Relaxed surfaces of ZrW2N4 (Pnnm)

Miller indices refer to the conventional cell with roughly a = 5.1 Å, b = 10.6 Å, c = 3.0 Å. A slab's termination, or an adsorbate's site, needn't be the most stable one. Unless it was free, the lattice is the bulk crystal's, which may come from another functional.

A (010) slab (16 N, 8 W and 4 Zr atoms), relaxed in r2SCAN:
28
Lattice="5.7961 0 0 2.7487 5.1029 0 0 0 25.8123" pbc="T T F"
Zr 0.041 0.024 7.83
N 5.8 1.71 8.9
N 4.256 4.296 8.9
N 7.184 4.29 8.935
N 2.922 1.745 9.049
W 5.738 3.427 10.109
W 1.497 0.894 10.202
W 4.357 0.91 10.253
W 2.868 3.404 10.253
N 5.813 1.769 11.415
N 4.314 4.279 11.415
N 7.149 4.269 11.493
N 2.899 1.731 11.56
Zr 7.166 2.559 12.906
Zr 5.651 5.095 12.906
N 1.373 0.82 14.252
N 5.669 3.385 14.319
N 4.256 0.782 14.397
N 2.707 3.376 14.397
W 5.711 1.641 15.559
W 2.775 1.657 15.61
W 4.153 4.25 15.559
W 7.079 4.228 15.703
N 1.35 0.806 16.763
N 4.268 0.842 16.912
N 2.765 3.359 16.912
N 5.634 3.364 16.877
Zr 4.232 2.527 17.982

A (010) slab (8 N, 4 W and 2 Zr atoms), relaxed in r2SCAN with the first 7 atoms held:
14
Lattice="2.9718 0 0 0 4.9763 0 0 0 24.4311" pbc="T T F"
N 0 1.558 10.031
N 1.486 4.099 10.144
Zr 0 0 11.525
N 1.486 0.877 12.906
N 0 3.418 13.019
W 0 1.731 14.17
W 1.486 4.219 14.286
N 0 1.664 7.643
N 1.486 4.097 7.716
W 1.486 0.779 8.727
W 0 3.237 8.8
N 1.486 0.891 15.475
N 0 3.376 15.557
Zr 1.486 2.355 16.836

A (121) slab (40 N, 20 W and 10 Zr atoms), relaxed in r2SCAN:
70
Lattice="5.7961 0 0 -2.7487 11.9559 0 0 0 26.95" pbc="T T F"
N 1.345 2.049 7.566
N 1.354 5.865 8.082
W -0.056 0.999 8.606
W 2.741 1.067 8.647
N 1.463 11.505 8.652
Zr 1.483 3.97 8.769
N -1.382 11.502 8.805
Zr 0.204 9.767 8.861
N -1.453 8.132 9.028
N 1.358 8.175 9.086
W -0.116 6.653 9.282
W 2.748 6.724 9.281
N 4.246 1.792 9.805
N 1.37 1.838 9.982
N -0.115 4.696 10.133
N 2.741 4.814 10.183
W 1.453 11.821 10.806
W -1.444 11.892 10.888
N -0.017 10.303 10.959
Zr -1.572 8.736 11.1
N 2.895 10.4 11.087
Zr -0.117 2.758 11.15
N -0.187 7 11.26
N 2.76 7.1 11.322
W 4.167 5.481 11.48
W 1.269 5.579 11.546
N 2.765 0.592 12.144
N 5.617 0.73 12.153
N 4.141 3.616 12.506
N 1.195 3.732 12.535
W -0.044 10.685 13.1
W 2.844 10.801 13.158
N -1.541 9.202 13.308
N 1.403 9.283 13.396
Zr 4.123 1.622 13.475
Zr 2.749 7.6 13.475
N 4.094 5.917 13.554
N 1.243 5.998 13.642
W 2.653 4.399 13.792
W -0.255 4.515 13.85
N -1.493 11.468 14.415
N 1.357 11.584 14.444
N 2.629 2.514 14.797
N -0.315 2.652 14.806
W -1.568 9.621 15.404
W 1.33 9.719 15.47
N 2.737 8.1 15.628
N -0.111 8.2 15.69
Zr 2.567 0.486 15.8
Zr 1.274 6.464 15.85
N 2.602 4.8 15.863
N -0.282 4.897 15.991
W 1.146 3.308 16.062
W 4.044 3.379 16.144
N 2.757 10.386 16.766
N -0.184 10.504 16.817
N 1.08 1.406 16.968
N 4 1.453 17.145
W -0.183 8.547 17.668
W 2.75 8.476 17.669
N 4.139 7.025 17.864
N 1.155 7.068 17.922
N 1.083 3.698 18.145
Zr -0.503 5.433 18.089
Zr -1.781 11.23 18.181
W -0.291 2.177 18.303
W 2.506 2.245 18.344
N 4.034 3.695 18.298
N -1.653 9.335 18.868
N 1.105 1.195 19.384

A (110) slab (24 N, 12 W and 6 Zr atoms), relaxed in r2SCAN:
42
Lattice="2.9718 0 0 0 11.9024 0 0 0 28.1216" pbc="T T F"
N 1.486 8.967 7.272
W 0 9.959 7.835
N 1.486 3.068 8.298
N 0 11.834 8.681
W 1.486 4.7 9.234
N 0 6.217 9.271
Zr 0 1.992 9.377
Zr 1.486 7.875 9.498
N 0 9.557 9.84
W 1.486 11.098 10.032
N 0 3.972 10.47
N 1.486 1.14 10.858
W 0 5.806 11.415
N 1.486 7.297 11.541
N 1.486 10.808 12.031
W 0 0.394 12.201
N 1.486 5.062 12.718
N 0 2.14 13.263
W 1.486 6.997 13.597
N 0 8.495 13.842
Zr 0 4.161 14.061
Zr 1.486 10.112 14.061
N 0 11.73 14.279
W 1.486 1.325 14.525
N 0 6.183 14.858
N 1.486 3.26 15.404
W 0 7.928 15.92
N 1.486 9.417 16.091
N 1.486 1.025 16.58
W 0 2.516 16.706
N 1.486 7.182 17.263
N 0 4.35 17.652
W 1.486 9.127 18.09
N 0 10.667 18.282
Zr 1.486 0.447 18.624
Zr 0 6.331 18.744
N 0 2.105 18.851
W 1.486 3.622 18.888
N 0 8.39 19.441
N 1.486 5.255 19.824
W 0 10.266 20.287
N 1.486 11.257 20.849

A (130) slab (32 N, 16 W and 8 Zr atoms), relaxed in r2SCAN:
56
Lattice="2.9718 0 0 0 18.433 0 0 0 26.3284" pbc="T T F"
N 1.543 18.18 7.438
W 1.543 16.249 7.82
N 0.057 14.746 7.989
N 1.543 8.872 8.068
N 1.543 6.043 8.491
Zr 1.543 13.276 8.627
W 0.057 7.657 8.842
W 0.057 18.42 8.866
N 0.057 2.227 8.994
Zr 0.057 4.516 9.035
N 0.057 11.552 9.083
N 1.543 16.993 9.57
W 1.543 10.064 9.73
N 1.543 7.978 10.327
W 1.543 1.986 10.494
N 1.543 4.096 10.596
N 1.543 13.61 10.616
N 0.057 0.554 10.945
N 0.057 10.159 11.229
W 0.057 12.191 11.171
Zr 1.543 17.485 11.628
Zr 0.057 8.091 11.938
W 0.057 3.927 12.093
N 0.057 15.836 12.089
N 0.057 5.958 12.25
N 1.543 2.489 12.51
W 1.543 14.348 12.539
N 1.543 12.183 12.69
N 1.543 7.982 13.579
W 1.543 5.816 13.731
N 1.543 17.675 13.759
N 0.057 14.207 14.019
N 0.057 4.329 14.181
W 0.057 16.237 14.177
Zr 0.057 12.074 14.332
Zr 1.543 2.679 14.642
N 0.057 10.005 15.041
W 0.057 7.974 15.099
N 0.057 1.178 15.325
N 1.543 6.555 15.654
N 1.543 16.068 15.674
W 1.543 18.178 15.775
N 1.543 12.187 15.942
W 1.543 10.1 16.54
N 1.543 3.171 16.699
N 0.057 8.612 17.187
Zr 0.057 15.649 17.235
N 0.057 17.937 17.276
W 0.057 1.745 17.403
W 0.057 12.507 17.428
Zr 1.543 6.889 17.643
N 1.543 14.121 17.779
N 1.543 11.293 18.202
N 0.057 5.418 18.281
W 1.543 3.915 18.449
N 1.543 1.985 18.832
